Relaxed surfaces of CsLiMg4B10F40 (P-1)

Miller indices refer to the conventional cell with roughly a = 8.3 Å, b = 12.7 Å, c = 8.8 Å, alpha = 90.0°, beta = 90.0°, gamma = 109.1°. A slab's termination, or an adsorbate's site, needn't be the most stable one. Unless it was free, the lattice is the bulk crystal's, which may come from another functional.

A (001) slab (40 B, 4 Cs, 160 F, 4 Li and 16 Mg atoms), relaxed in r2SCAN with the first 106 atoms held:
224
Lattice="12.6877 0 0 -5.4407 15.7038 0 0 0 34.1227" pbc="T T F"
Mg 0.889 4.71 12.697
Mg -1.832 12.562 12.697
F 7.697 2.303 13.711
F 10.477 2.369 13.713
F 9.023 4.752 13.698
F 4.976 10.155 13.711
F 7.757 10.221 13.713
F 6.303 12.604 13.698
F 8.11 0.052 13.771
F 3.154 0.723 13.764
F 5.952 0.822 13.763
F -0.052 1.607 13.846
F 4.484 3.181 13.769
F -0.478 3.861 13.85
F 2.331 3.958 13.833
F 4.083 5.435 13.798
F 6.861 5.504 13.791
F 0.854 6.324 13.847
F 8.594 7.003 13.81
F -1.309 7.084 13.826
F 5.389 7.904 13.771
F 0.433 8.575 13.764
F 3.232 8.674 13.763
F -2.772 9.458 13.846
F 1.764 11.033 13.769
F -3.198 11.713 13.85
F -0.389 11.809 13.833
F 1.362 13.287 13.798
F 4.14 13.356 13.791
F -1.867 14.176 13.847
F -4.03 14.936 13.826
F 5.874 14.854 13.81
B 7.256 1.075 14.292
B 11.761 2.579 14.312
B 3.646 4.187 14.344
B 8.186 5.76 14.277
B -0.038 7.342 14.323
B 4.536 8.927 14.292
B 9.041 10.431 14.312
B 0.926 12.039 14.344
B 5.466 13.611 14.277
B -2.759 15.194 14.323
F 7.269 1.11 15.621
F 8.226 5.684 15.629
F 4.548 8.962 15.621
F 5.506 13.536 15.629
F 11.656 2.569 15.663
F 3.679 4.174 15.673
F -0.022 7.403 15.676
F 8.936 10.421 15.663
F 0.959 12.026 15.673
F -2.742 15.255 15.676
Cs 9.929 7.835 17.061
Cs 7.209 15.687 17.061
F 9.913 0.415 18.447
F 7.193 8.267 18.447
F 1.665 2.135 18.494
F 6.212 3.645 18.45
F -1.765 5.25 18.46
F 2.623 6.708 18.502
F -1.055 9.987 18.494
F 3.492 11.497 18.45
F -4.485 13.102 18.46
F -0.097 14.56 18.502
B 9.93 0.477 19.8
B 1.705 2.059 19.845
B 6.245 3.631 19.778
B 10.818 5.24 19.811
B 2.635 6.744 19.83
B 7.209 8.329 19.8
B -1.015 9.911 19.845
B 3.525 11.483 19.778
B 8.098 13.092 19.811
B -0.085 14.596 19.83
F 11.201 0.735 20.297
F 1.297 0.816 20.313
F 9.038 1.494 20.275
F 3.031 2.315 20.332
F 5.809 2.384 20.324
F 7.56 3.861 20.29
F 10.369 3.958 20.273
F 9.943 6.212 20.277
F 8.48 8.587 20.297
F -1.423 8.668 20.313
F 6.317 9.346 20.275
F 0.31 10.167 20.332
F 3.088 10.236 20.324
F 4.84 11.713 20.29
F 7.649 11.81 20.273
F 7.223 14.064 20.277
F 0.868 3.066 20.425
F 5.407 4.637 20.354
F -0.586 5.45 20.41
F 2.195 5.516 20.412
F 3.939 6.997 20.359
F 6.738 7.095 20.358
F 1.782 7.767 20.352
F -1.852 10.918 20.425
F 2.687 12.489 20.354
F -3.306 13.302 20.41
F -0.526 13.367 20.412
F 1.219 14.849 20.359
F 4.017 14.947 20.358
F -0.938 15.619 20.352
Mg 9.003 3.109 21.425
Mg 6.282 10.96 21.425
Cs 0.018 0.031 8.467
F 9.951 0.445 9.571
F 1.757 2.174 9.614
F 6.269 3.655 9.579
F -1.675 5.199 9.581
F 2.708 6.723 9.63
F 7.229 8.331 9.569
F -0.934 10.066 9.621
F 3.587 11.548 9.583
F -4.406 13.155 9.588
F -0.02 14.617 9.63
B 9.982 0.508 10.935
B 6.318 3.658 10.91
B -1.782 5.248 10.917
B 7.28 8.367 10.905
B 3.607 11.523 10.917
B -4.515 13.132 10.949
B 1.791 2.094 10.977
B 2.715 6.77 10.96
B -0.929 9.964 10.955
B -0.008 14.641 10.964
F 1.371 0.839 11.413
F 11.272 0.759 11.394
F 9.105 1.52 11.414
F 7.635 3.881 11.405
F 10.466 3.954 11.422
F 10.036 6.206 11.399
F 8.532 8.631 11.432
F -1.325 8.733 11.447
F 6.368 9.38 11.416
F 4.917 11.765 11.433
F 7.717 11.864 11.399
F 7.292 14.118 11.391
F 3.112 2.334 11.458
F 5.884 2.407 11.46
F 5.483 4.66 11.485
F -0.49 5.457 11.523
F 2.277 5.539 11.543
F 4.017 7.023 11.488
F 6.804 7.124 11.471
F 1.864 7.795 11.473
F 0.4 10.236 11.479
F 3.172 10.278 11.451
F -1.773 10.981 11.545
F 2.761 12.53 11.48
F -3.239 13.357 11.543
F -0.452 13.417 11.536
F 1.297 14.892 11.488
F 4.087 14.976 11.487
F -0.863 15.665 11.481
F 0.952 3.086 11.551
Li -2.716 7.853 12.529
Mg 4.522 1.574 12.631
Mg 9.083 3.163 12.558
Mg 5.467 6.293 12.631
Mg 1.781 9.419 12.607
Mg 6.362 10.972 12.557
Li 12.685 0 12.67
Mg 2.727 14.126 12.65
Mg 4.425 1.526 21.492
Mg 5.37 6.244 21.492
Li 9.894 7.819 21.453
Mg 1.724 9.396 21.472
Mg 2.669 14.103 21.515
Mg 0.808 4.656 21.565
Mg -1.911 12.55 21.566
Li 7.167 15.67 21.594
F 8.027 0.024 22.65
F 5.874 0.795 22.635
F 7.614 2.279 22.58
F 10.381 2.361 22.599
F 4.409 3.158 22.638
F 8.939 4.733 22.572
F 5.314 7.857 22.642
F 0.363 8.547 22.636
F 3.154 8.63 22.634
F 4.902 10.105 22.587
F 7.69 10.165 22.58
F 1.69 10.992 22.643
F 6.224 12.541 22.578
F 4.051 13.287 22.643
F 3.088 0.694 22.652
F -0.144 1.613 22.723
F -0.575 3.864 22.701
F 2.256 3.937 22.718
F 4.008 5.411 22.663
F 6.78 5.484 22.665
F 0.786 6.298 22.709
F 8.52 6.98 22.71
F -1.381 7.06 22.729
F -2.842 9.404 22.732
F -3.267 11.659 22.723
F -0.467 11.758 22.69
F 1.279 13.245 22.672
F -1.917 14.143 22.706
F 5.776 14.789 22.676
F -4.081 14.891 22.691
B 8.1 5.725 23.146
B 7.176 1.048 23.163
B 11.674 2.57 23.206
B 3.574 4.161 23.213
B -0.091 7.31 23.187
B 4.459 8.881 23.159
B 8.966 10.391 23.174
B 0.843 12 23.206
B 5.38 13.559 23.168
B -2.829 15.156 23.218
F 7.183 1.096 24.493
F 11.567 2.62 24.542
F 3.623 4.164 24.544
F 8.135 5.645 24.508
F 4.471 8.906 24.492
F 8.857 10.368 24.535
F 0.863 11.974 24.539
F 5.385 13.456 24.502
F -0.06 7.374 24.551
F -2.779 15.192 24.554
Cs 9.874 7.788 25.656

A (001) slab (20 B, 2 Cs, 80 F, 2 Li and 8 Mg atoms), relaxed in r2SCAN with the first 36 atoms held:
112
Lattice="8.3098 0 0 4.1535 11.9886 0 0 0 32.7371" pbc="T T F"
F 8.653 8.027 13.711
F 6.773 10.082 13.698
F 9.501 10.675 13.713
F 6.775 0.477 13.846
F 4.505 0.812 13.85
F 1.188 1.082 13.826
F 2.613 2.877 13.847
F 8.659 3.217 13.764
F 5.334 3.498 13.833
F 6.772 5.279 13.769
F 4.511 5.637 13.798
F 9.482 5.893 13.763
F 10.916 7.68 13.771
F 5.355 8.284 13.791
F 4.506 10.413 13.81
B 1.36 2.367 14.323
B 5.547 4.816 14.344
B 9.67 7.208 14.292
B 5.548 9.621 14.277
B 9.723 11.957 14.312
F 9.64 7.232 15.621
F 5.632 9.633 15.629
F 1.307 2.403 15.676
F 5.57 4.843 15.673
F 9.698 11.855 15.663
Cs 4.157 11.947 17.061
F 11.163 9.503 18.447
F 2.772 0.051 18.46
F 6.838 2.273 18.494
F 2.83 4.674 18.502
F 6.899 7.063 18.45
B 6.922 2.285 19.845
B 2.8 4.698 19.83
B 6.923 7.09 19.778
B 11.11 9.539 19.8
B 6.9 11.937 19.811
Cs 0.01 0.031 8.675
F 2.859 0.14 9.57
F 6.791 2.4 9.613
F 2.823 4.743 9.631
F 6.893 7.159 9.577
F 11.128 9.528 9.56
B 2.796 0.035 10.941
B 6.915 7.179 10.919
B 11.091 9.583 10.934
B 6.892 2.395 10.983
B 2.791 4.777 10.973
F 5.712 11.532 11.337
F 7.933 1.564 11.39
F 7.937 6.342 11.446
F 7.148 8.497 11.412
F 9.838 9.115 11.408
F 11.3 10.887 11.372
F 7.98 11.162 11.404
F 3.002 1.31 11.526
F 5.676 1.931 11.549
F 7.12 3.711 11.463
F 3.794 3.943 11.541
F 1.534 4.326 11.472
F 3 6.09 11.477
F 5.681 6.735 11.471
F 3.79 8.74 11.472
Mg 8.311 9.599 12.621
Mg 8.307 4.787 12.674
Mg 4.161 7.202 12.697
Li 8.303 0.003 12.777
Mg 4.149 2.388 12.767
F 7.953 11.075 20.248
F 5.684 11.445 20.246
F 7.955 1.477 20.283
F 7.137 3.623 20.306
F 1.542 4.249 20.326
F 3.011 6.012 20.341
F 7.942 6.244 20.306
F 5.686 6.647 20.328
F 7.166 8.402 20.271
F 3.796 8.668 20.334
F 9.846 9.052 20.256
F 11.307 10.825 20.266
F 2.989 1.229 20.384
F 5.687 1.85 20.403
F 3.803 3.861 20.391
Mg 8.311 4.682 21.53
Mg 8.319 9.54 21.485
Mg 4.15 2.286 21.621
Mg 4.171 7.137 21.551
Li 4.16 11.906 21.666
F 8.641 3.112 22.619
F 6.765 5.22 22.623
F 4.499 5.532 22.646
F 9.509 5.805 22.616
F 10.914 7.609 22.636
F 8.649 7.922 22.568
F 5.404 8.182 22.629
F 6.769 10.022 22.554
F 4.496 10.279 22.638
F 9.547 10.584 22.57
F 6.757 0.434 22.665
F 4.486 0.697 22.688
F 1.243 1.01 22.66
F 2.608 2.845 22.679
F 5.363 3.415 22.691
B 1.371 2.281 23.202
B 5.549 4.734 23.21
B 9.674 7.121 23.162
B 5.547 9.535 23.158
B 9.743 11.881 23.19
F 1.343 2.34 24.529
F 5.568 4.774 24.531
F 9.638 7.133 24.484
F 5.631 9.519 24.483
F 9.708 11.793 24.515

A (1-31) slab (30 B, 3 Cs, 120 F, 3 Li and 12 Mg atoms), relaxed in r2SCAN with the first 67 atoms held:
168
Lattice="12.1512 0 0 -1.9639 19.394 0 0 0 27.6738" pbc="T T F"
F 0.74 5.921 11.941
F 7.21 13.662 11.939
F 10.094 14.004 11.94
F 4.376 17.554 11.925
F 3.563 2.078 11.96
F 6.463 2.374 11.963
F 3.686 6.292 11.998
F 10.119 9.842 11.983
F 0.852 10.183 11.984
Cs 4.031 11.923 11.962
F 7.322 17.925 11.983
F 6.976 0.541 13.235
F 1.366 8.339 13.249
B 6.711 1.944 13.304
F 4.208 4.469 13.285
B 3.905 5.865 13.345
B 1.089 9.746 13.281
F 10.755 12.268 13.281
B 10.371 13.65 13.3
F 7.901 16.121 13.272
B 7.537 17.461 13.324
F 5.331 14.837 13.632
F 2.503 18.72 13.633
F 11.641 2.654 13.726
F 1.704 3.247 13.662
F 11.023 7.133 13.663
F 6.069 10.395 13.721
F 8.262 11.046 13.685
Mg 0.758 6.551 13.817
F 8.797 6.603 13.794
Li 7.268 14.308 13.837
F -0.776 14.418 13.789
Mg 4.389 18.141 13.821
F 0.272 18.203 13.807
F 7.701 2.618 13.879
Mg 3.59 2.67 13.857
F 4.858 6.567 13.947
F 2.112 10.412 13.867
Mg 10.146 10.474 13.853
F 3.159 14.197 13.884
F 5.476 2.088 14.011
F 2.644 5.974 14.012
F -0.119 9.895 14.041
F 9.204 13.778 14.041
F 6.273 17.569 13.989
F 8.466 18.22 13.953
B 0.443 3.356 14.329
B 6.998 11.154 14.35
F 2.982 0.882 14.425
F 0.14 4.752 14.389
B 9.787 7.277 14.37
F 9.523 8.68 14.439
F 6.634 12.494 14.401
B 4.164 14.965 14.373
F 3.78 16.347 14.393
B 1.295 18.869 14.393
F 0.662 2.929 15.676
F 3.608 3.3 15.733
F 10.036 6.847 15.71
F 0.784 7.143 15.714
F 7.213 10.69 15.691
F 10.159 11.061 15.748
F 4.441 14.611 15.733
F 7.325 14.953 15.735
Cs -1.647 16.692 15.712
F 1.532 18.432 15.689
F 4.416 18.773 15.691
F 3.808 9.279 8.071
F 1.197 13.46 8.418
F -1.555 17.36 8.394
F 7.59 0.966 8.523
F 9.706 1.895 8.483
F 4.83 4.852 8.545
F 6.992 5.678 8.545
F -0.968 12.636 8.501
F 8.433 16.55 8.512
B 8.886 1.077 9.141
B 0.355 12.675 9.1
B 9.747 16.617 9.098
B 6.099 4.872 9.162
F 6.634 3.557 9.271
F 0.841 11.382 9.286
F 10.238 15.288 9.284
F 7.478 19.173 9.306
F 4.151 7.466 9.438
B 3.806 8.911 9.367
F 10.905 9.775 9.846
F 4.56 2.08 9.901
F 1.797 6.053 9.902
F 2.515 9.015 9.943
F 8.206 13.67 9.869
F 5.455 17.581 9.903
F -0.43 5.509 10.023
F 3.196 17.234 9.987
Mg 6.51 1.74 10.095
F 2.284 1.883 10.064
Mg 3.746 5.732 10.124
Li 0.726 9.626 10.111
F 5.926 13.533 10.064
Mg 10.182 13.47 10.06
Mg 7.427 17.35 10.116
F 4.713 9.574 10.16
F 8.672 9.571 10.242
F 8.518 1.57 10.44
F 0.021 13.229 10.398
F 9.438 17.152 10.392
F 5.805 5.336 10.484
F 0.226 7.629 10.509
F 4.052 19.297 10.504
B 3.364 2.437 10.602
F 3.293 3.873 10.579
B 0.552 6.283 10.562
B 9.831 10.186 10.611
F 9.703 11.593 10.574
B 7.047 14.056 10.621
F 7.001 15.487 10.583
B 4.218 17.869 10.553
Cs 8.941 6.593 10.685
B 3.766 2.945 17.145
F 0.951 5.329 17.091
B 0.938 6.748 17.094
F 10.332 9.251 17.118
B 10.284 10.681 17.128
F 7.53 13.12 17.076
B 7.479 14.558 17.061
F 4.828 17.012 17.081
B 4.72 18.456 17.074
F 4.059 1.596 17.195
F 10.682 3.83 17.155
F 7.933 7.621 17.229
F 5.095 11.506 17.212
F 2.353 15.424 17.202
F 5.879 19.013 17.44
F 1.797 0.116 17.568
Mg 0.524 3.415 17.591
F 2.029 7.277 17.635
Mg 9.923 7.386 17.649
Mg 7.09 11.28 17.585
F 8.606 15.069 17.611
Mg 4.334 15.203 17.622
Li 1.696 19.065 17.591
F 2.465 3.16 17.741
F 4.679 3.741 17.709
F -0.793 11.218 17.695
F 9.815 18.835 17.651
F -0.255 7.168 17.759
F 9.076 11.059 17.771
F 6.323 14.93 17.803
F 3.627 18.817 17.832
F 0.152 1.625 18.147
B 0.574 0.216 18.286
F 7.04 9.454 18.322
F 4.259 13.348 18.335
F 1.488 17.234 18.344
F 9.837 5.592 18.387
B 10.322 4.234 18.477
B 7.547 8.129 18.518
B 4.737 12.019 18.51
B 1.966 15.944 18.507
F 9.431 3.452 19.069
F 11.601 4.256 19.128
F 6.034 12.066 19.14
F 1.1 15.126 19.12
F 6.68 7.362 19.163
F 8.832 8.216 19.164
F 3.866 11.255 19.16
F 3.265 15.955 19.157
F -1.218 19.338 19.595

A (-211) slab (30 B, 3 Cs, 120 F, 3 Li and 12 Mg atoms), relaxed in r2SCAN with the first 67 atoms held:
168
Lattice="15.4194 0 0 -3.0936 15.2373 0 0 0 27.7312" pbc="T T F"
F 7.432 6.161 11.949
F -0.149 2.82 12.02
F 11.101 3.06 11.981
F 11.603 5.921 11.988
F 7.94 9.028 11.958
F 3.654 9.099 12.018
F 4.198 12.013 11.978
Cs 9.805 12.109 11.985
F -0.008 12.206 11.992
F 0.536 15.12 11.952
F 11.67 15.191 12.012
F -1.906 14.614 13.247
F 12.827 2.355 13.311
B 11.457 2.765 13.335
F 9.149 5.419 13.273
B 7.786 5.865 13.305
F 5.438 8.441 13.3
F 1.763 11.547 13.287
B 0.392 11.951 13.342
B 12.119 14.938 13.301
B 4.113 8.853 13.355
F 2.547 1.817 13.663
F 14.198 4.752 13.717
F 10.517 7.848 13.698
F 6.844 10.926 13.682
F 3.151 13.955 13.691
F 3.14 4.027 13.834
F 6.976 4.9 13.803
F -0.47 6.916 13.799
F 11.247 10.015 13.754
Mg -0.094 15.135 13.831
F 6.995 0.879 13.854
F 10.666 1.846 13.878
Mg 14.661 2.827 13.9
Mg 10.966 5.935 13.865
Li 7.284 8.981 13.866
F -0.382 11.047 13.933
Mg 3.602 12.028 13.866
F 7.592 13.062 13.929
F 11.428 13.936 13.897
F 11.417 4.008 14.041
F 7.724 7.037 14.049
F 3.321 7.947 13.977
F 4.051 10.115 14.033
F 0.369 13.211 14.015
F 15.114 0.908 14.068
F 4.835 0.37 14.42
B 2.449 3.025 14.43
B 14.175 6.012 14.39
F 12.805 6.416 14.444
B 10.455 9.11 14.376
F 9.13 9.522 14.431
B 6.782 12.098 14.426
B 3.111 15.197 14.396
F 1.054 3.348 14.484
F 5.418 12.544 14.458
F 2.898 2.772 15.719
F -0.844 5.757 15.739
Cs 4.763 5.853 15.746
F 10.913 8.864 15.713
F 2.965 12.041 15.743
F 3.467 14.903 15.75
F -0.703 15.142 15.711
F 14.032 2.843 15.78
F 10.37 5.95 15.754
F 6.628 8.935 15.773
F 7.135 11.802 15.782
F 8.377 15.042 8.349
F 7.681 2.92 8.403
F 12.373 1.933 8.52
F 8.72 4.984 8.503
F 4.074 5.741 8.533
F 4.933 7.896 8.543
F 0.315 8.752 8.574
F 1.238 10.874 8.566
B 12.243 0.601 9.096
B 8.523 3.684 9.096
B 4.866 6.631 9.169
B 1.119 9.598 9.211
F -2.703 13.711 9.19
F 9.788 3.061 9.283
F 6.172 6.091 9.336
F 2.44 9.028 9.349
F 13.497 0.074 9.364
F 11.784 11.623 9.373
F -1.344 11.872 9.474
B 12.771 12.449 9.813
F -0.11 2.047 9.877
F 11.562 4.927 9.921
F 7.915 8.042 9.881
F 4.16 10.994 9.928
F 0.348 13.996 9.943
F 4.026 0.973 9.987
Li 15.323 0.07 10.112
Mg 11.607 2.939 10.091
Mg 8.029 6.082 10.086
F 11.996 7.167 10.102
F 8.054 10.321 10.083
Mg 0.475 11.999 10.128
F 4.424 13.264 10.069
Mg 4.221 9.038 10.153
F 0.108 4.275 10.282
F 11.615 0.943 10.361
F 8.02 4.055 10.389
F 1.905 0.374 10.539
F 4.349 6.951 10.466
F 0.681 9.973 10.511
B 3.245 0.019 10.575
F 13.503 3.252 10.634
B 11.314 6.148 10.616
F 9.897 6.369 10.558
F 6.106 9.239 10.612
B 7.543 9.204 10.645
B 3.824 12.209 10.615
F 2.403 12.317 10.586
B -0.507 3.118 10.658
Cs 3.056 3.736 10.675
F 12.728 12.624 11.186
F 1.846 5.375 16.392
F 12.16 5.655 17.149
B 10.744 5.777 17.135
F 8.468 8.726 17.104
B 7.039 8.775 17.095
F 4.727 11.678 17.135
B 3.303 11.818 17.121
F 1.077 14.72 17.074
B -0.368 14.805 17.083
F 0.379 2.422 17.165
B 14.439 2.69 17.172
F -1.542 7.959 17.195
F 6.002 1.772 17.307
F 10.26 10.999 17.332
F -0.907 13.631 17.426
F 6.564 13.944 17.357
Mg 14.1 5.942 17.63
F 6.517 7.655 17.65
Mg 10.363 8.981 17.617
F 2.692 10.748 17.618
Li 2.264 2.562 17.723
F 10.13 4.731 17.679
Mg 6.61 11.927 17.684
Mg 2.922 15.013 17.664
F 13.689 1.762 17.772
F 14.23 3.986 17.783
B 1.835 5.561 17.772
F 10.412 6.999 17.79
F 6.662 9.938 17.838
F 2.99 13.012 17.819
F 2.357 0.636 17.875
F 0.548 6.136 18.141
F 2.839 6.405 18.155
F 4.146 2.669 18.33
F 1.928 4.319 18.412
F 12.157 8.913 18.402
F 8.423 11.869 18.432
F 4.747 14.899 18.414
B 13.477 8.356 18.506
B 5.41 2.156 18.581
B 9.737 11.33 18.629
B 6.031 14.314 18.638
F -1.109 9.197 19.105
F 5.305 0.851 19.209
F 13.383 7.078 19.168
F 9.608 10.021 19.212
F 5.85 13.013 19.237
F 6.202 2.99 19.264
F 10.505 12.152 19.33
F 6.822 15.111 19.344
